Relaxed structures from a DFT study of COS adsorbed on Si(100)-(2×1), with one Cl on each dimer atom

They can include metastable forms and reference structures, such as a clean host or a free molecule. Learned potentials proposed many of the starting structures, and made any amorphous part.

A slab (CCl8H16OSSi56), relaxed in r2SCAN+rVV10 with the first 32 atoms held:
83
Lattice="10.8715 0 0 0 10.8715 0 0 0 28" pbc="T T F"
H 0.805 0.805 5.004
H 6.24 0.804 5
H 1.913 1.913 5.004
H 7.35 1.914 5
H 3.523 3.523 5.004
H 8.958 3.522 5
H 4.63 4.63 5.004
H 10.068 4.632 5
H 0.804 6.24 5
H 6.241 6.241 5.004
H 7.348 7.348 5.004
H 1.914 7.35 5
H 3.522 8.958 5
H 8.959 8.959 5.004
H 4.632 10.068 5
H 10.066 10.066 5.004
Si 0 0 5.927
Si 5.436 0 5.927
Si 2.718 2.718 5.927
Si 8.154 2.718 5.927
Si 0 5.436 5.927
Si 5.436 5.436 5.927
Si 2.718 8.154 5.927
Si 8.154 8.154 5.927
Si 4.077 1.359 7.286
Si 9.513 1.359 7.286
Si 1.359 4.077 7.286
Si 6.795 4.077 7.286
Si 4.077 6.795 7.286
Si 9.513 6.795 7.286
Si 1.359 9.513 7.286
Si 6.795 9.513 7.286
Si 8.132 0.022 8.643
Si 5.458 2.696 8.642
Si 10.85 2.74 8.643
Si 8.176 5.415 8.643
Si 2.696 5.458 8.643
Si 0.022 8.132 8.643
Si 5.414 8.175 8.643
Si 2.74 10.85 8.642
Si 1.36 1.359 9.922
Si 4.077 4.077 9.922
Si 6.795 6.795 9.922
Si 9.513 9.512 9.922
Si 6.795 1.36 10.077
Si 9.513 4.078 10.077
Si 1.359 6.795 10.077
Si 4.077 9.513 10.077
Si 0.002 0 11.243
Si 2.718 2.718 11.244
Si 5.437 5.435 11.244
Si 8.155 8.153 11.245
Si 5.435 0.001 11.473
Si 8.154 2.72 11.473
Si 0 5.437 11.475
Si 2.717 8.154 11.474
Si 9.58 1.295 12.721
Si 4.011 1.425 12.725
Si 1.425 4.012 12.725
Si 6.73 4.143 12.727
Si 4.142 6.728 12.722
Si 9.447 6.861 12.728
Si 6.86 9.448 12.722
Si 1.293 9.578 12.727
Si 2.215 0.504 13.938
Si 0.504 2.215 13.938
Si 4.933 3.221 13.938
Si 3.222 4.933 13.938
Si 7.649 5.941 13.941
Si 5.938 7.651 13.933
Si 10.367 8.659 13.941
Si 8.657 10.371 13.931
Cl 2.717 0.005 15.873
Cl 8.156 0.016 15.861
Cl 0.006 2.712 15.872
Cl 5.431 2.72 15.873
Cl 2.725 5.431 15.873
Cl 8.138 5.453 15.879
Cl 5.426 8.153 15.863
Cl 10.854 8.171 15.88
S 5.447 10.857 18.596
C 6.565 9.778 18.7
O 7.397 8.976 18.773

A slab (CCl8H16OSSi56), relaxed in r2SCAN+rVV10 with the first 32 atoms held:
83
Lattice="10.8715 0 0 0 10.8715 0 0 0 28" pbc="T T F"
H 0.805 0.805 5.004
H 6.24 0.804 5
H 1.913 1.913 5.004
H 7.35 1.914 5
H 3.523 3.523 5.004
H 8.958 3.522 5
H 4.63 4.63 5.004
H 10.068 4.632 5
H 0.804 6.24 5
H 6.241 6.241 5.004
H 7.348 7.348 5.004
H 1.914 7.35 5
H 3.522 8.958 5
H 8.959 8.959 5.004
H 4.632 10.068 5
H 10.066 10.066 5.004
Si 0 0 5.927
Si 5.436 0 5.927
Si 2.718 2.718 5.927
Si 8.154 2.718 5.927
Si 0 5.436 5.927
Si 5.436 5.436 5.927
Si 2.718 8.154 5.927
Si 8.154 8.154 5.927
Si 4.077 1.359 7.286
Si 9.513 1.359 7.286
Si 1.359 4.077 7.286
Si 6.795 4.077 7.286
Si 4.077 6.795 7.286
Si 9.513 6.795 7.286
Si 1.359 9.513 7.286
Si 6.795 9.513 7.286
Si 8.132 0.022 8.643
Si 5.458 2.696 8.643
Si 10.85 2.74 8.642
Si 8.175 5.415 8.643
Si 2.696 5.458 8.642
Si 0.022 8.132 8.643
Si 5.414 8.176 8.643
Si 2.74 10.85 8.643
Si 1.359 1.36 9.922
Si 4.076 4.077 9.922
Si 6.794 6.795 9.922
Si 9.512 9.514 9.923
Si 6.795 1.359 10.078
Si 9.513 4.077 10.077
Si 1.36 6.795 10.077
Si 4.078 9.513 10.078
Si 0 0.002 11.244
Si 2.718 2.719 11.245
Si 5.434 5.436 11.243
Si 8.153 8.155 11.244
Si 5.436 0 11.475
Si 8.154 2.718 11.474
Si 0.001 5.435 11.473
Si 2.719 8.154 11.474
Si 9.579 1.294 12.726
Si 4.011 1.425 12.726
Si 1.425 4.011 12.726
Si 6.728 4.142 12.722
Si 4.142 6.729 12.726
Si 9.448 6.86 12.723
Si 6.861 9.447 12.727
Si 1.294 9.58 12.722
Si 2.214 0.504 13.939
Si 0.503 2.216 13.941
Si 4.932 3.223 13.939
Si 3.22 4.933 13.941
Si 7.651 5.937 13.934
Si 5.94 7.649 13.939
Si 10.371 8.657 13.934
Si 8.659 10.368 13.939
Cl 2.712 0.005 15.873
Cl 0.009 2.717 15.875
Cl 5.432 2.725 15.873
Cl 2.72 5.428 15.875
Cl 8.157 5.424 15.863
Cl 5.442 8.14 15.875
Cl 0.013 8.151 15.863
Cl 8.168 10.867 15.875
O 10.014 6.291 18.663
C 9.197 7.112 18.694
S 8.1 8.214 18.729

A slab (CCl8H16OSSi56), relaxed in r2SCAN+rVV10 with the first 32 atoms held:
83
Lattice="10.8715 0 0 0 10.8715 0 0 0 28" pbc="T T F"
H 0.805 0.805 5.004
H 6.24 0.804 5
H 1.913 1.913 5.004
H 7.35 1.914 5
H 3.523 3.523 5.004
H 8.958 3.522 5
H 4.63 4.63 5.004
H 10.068 4.632 5
H 0.804 6.24 5
H 6.241 6.241 5.004
H 7.348 7.348 5.004
H 1.914 7.35 5
H 3.522 8.958 5
H 8.959 8.959 5.004
H 4.632 10.068 5
H 10.066 10.066 5.004
Si 0 0 5.927
Si 5.436 0 5.927
Si 2.718 2.718 5.927
Si 8.154 2.718 5.927
Si 0 5.436 5.927
Si 5.436 5.436 5.927
Si 2.718 8.154 5.927
Si 8.154 8.154 5.927
Si 4.077 1.359 7.286
Si 9.513 1.359 7.286
Si 1.359 4.077 7.286
Si 6.795 4.077 7.286
Si 4.077 6.795 7.286
Si 9.513 6.795 7.286
Si 1.359 9.513 7.286
Si 6.795 9.513 7.286
Si 8.132 0.022 8.643
Si 5.458 2.696 8.642
Si 10.85 2.74 8.643
Si 8.176 5.414 8.642
Si 2.696 5.458 8.643
Si 0.022 8.132 8.642
Si 5.414 8.176 8.643
Si 2.74 10.85 8.642
Si 1.36 1.359 9.922
Si 4.078 4.077 9.922
Si 6.795 6.794 9.922
Si 9.513 9.512 9.922
Si 6.794 1.359 10.077
Si 9.513 4.078 10.077
Si 1.359 6.796 10.077
Si 4.076 9.513 10.077
Si 0.001 -0.001 11.244
Si 2.72 2.717 11.244
Si 5.436 5.436 11.245
Si 8.155 8.152 11.244
Si 5.434 0.001 11.474
Si 8.153 2.72 11.472
Si 0 5.438 11.474
Si 2.717 8.155 11.476
Si 9.578 1.295 12.721
Si 4.011 1.424 12.728
Si 1.427 4.013 12.72
Si 6.729 4.143 12.726
Si 4.143 6.73 12.725
Si 9.448 6.861 12.728
Si 6.859 9.446 12.72
Si 1.293 9.579 12.729
Si 2.212 0.506 13.943
Si 0.503 2.218 13.93
Si 4.933 3.222 13.94
Si 3.221 4.933 13.938
Si 7.65 5.939 13.94
Si 5.94 7.651 13.938
Si 10.366 8.66 13.943
Si 8.654 10.369 13.93
Cl 2.695 0.019 15.882
Cl 8.136 0.005 15.858
Cl 5.432 2.728 15.876
Cl 10.868 2.737 15.858
Cl 2.721 5.431 15.872
Cl 8.145 5.44 15.876
Cl 5.441 8.151 15.872
Cl 10.853 8.177 15.882
O 10.769 0.105 18.309
C 9.977 0.895 18.605
S 8.91 1.959 19.003

A slab (CCl8H16OSSi56), relaxed in r2SCAN+rVV10 with the first 32 atoms held:
83
Lattice="10.8715 0 0 0 10.8715 0 0 0 28" pbc="T T F"
H 0.805 0.805 5.004
H 6.24 0.804 5
H 1.913 1.913 5.004
H 7.35 1.914 5
H 3.523 3.523 5.004
H 8.958 3.522 5
H 4.63 4.63 5.004
H 10.068 4.632 5
H 0.804 6.24 5
H 6.241 6.241 5.004
H 7.348 7.348 5.004
H 1.914 7.35 5
H 3.522 8.958 5
H 8.959 8.959 5.004
H 4.632 10.068 5
H 10.066 10.066 5.004
Si 0 0 5.927
Si 5.436 0 5.927
Si 2.718 2.718 5.927
Si 8.154 2.718 5.927
Si 0 5.436 5.927
Si 5.436 5.436 5.927
Si 2.718 8.154 5.927
Si 8.154 8.154 5.927
Si 4.077 1.359 7.286
Si 9.513 1.359 7.286
Si 1.359 4.077 7.286
Si 6.795 4.077 7.286
Si 4.077 6.795 7.286
Si 9.513 6.795 7.286
Si 1.359 9.513 7.286
Si 6.795 9.513 7.286
Si 8.132 0.022 8.643
Si 5.458 2.696 8.643
Si 10.85 2.74 8.643
Si 8.176 5.414 8.643
Si 2.696 5.458 8.643
Si 0.022 8.132 8.643
Si 5.414 8.176 8.643
Si 2.74 10.85 8.643
Si 1.359 1.359 9.922
Si 4.077 4.077 9.922
Si 6.796 6.796 9.922
Si 9.512 9.512 9.924
Si 6.795 1.359 10.077
Si 9.513 4.077 10.077
Si 1.359 6.795 10.078
Si 4.077 9.513 10.077
Si 0 0 11.245
Si 2.718 2.718 11.244
Si 5.436 5.437 11.243
Si 8.153 8.154 11.246
Si 5.436 0 11.475
Si 8.154 2.718 11.474
Si 0 5.436 11.475
Si 2.718 8.154 11.474
Si 9.578 1.294 12.726
Si 4.011 1.425 12.724
Si 1.425 4.011 12.725
Si 6.73 4.144 12.723
Si 4.144 6.73 12.724
Si 9.447 6.86 12.727
Si 6.86 9.447 12.727
Si 1.293 9.578 12.726
Si 2.215 0.504 13.938
Si 0.503 2.215 13.938
Si 4.934 3.222 13.936
Si 3.222 4.934 13.936
Si 7.649 5.939 13.941
Si 5.939 7.65 13.941
Si 10.368 8.657 13.939
Si 8.657 10.368 13.939
Cl 2.715 0.007 15.873
Cl 0.005 2.714 15.873
Cl 5.444 2.718 15.866
Cl 2.72 5.444 15.867
Cl 8.141 5.44 15.876
Cl 5.44 8.142 15.876
Cl 10.864 8.162 15.875
Cl 8.162 10.864 15.875
S 2.663 2.7 18.686
C 3.785 3.779 18.758
O 4.619 4.58 18.806
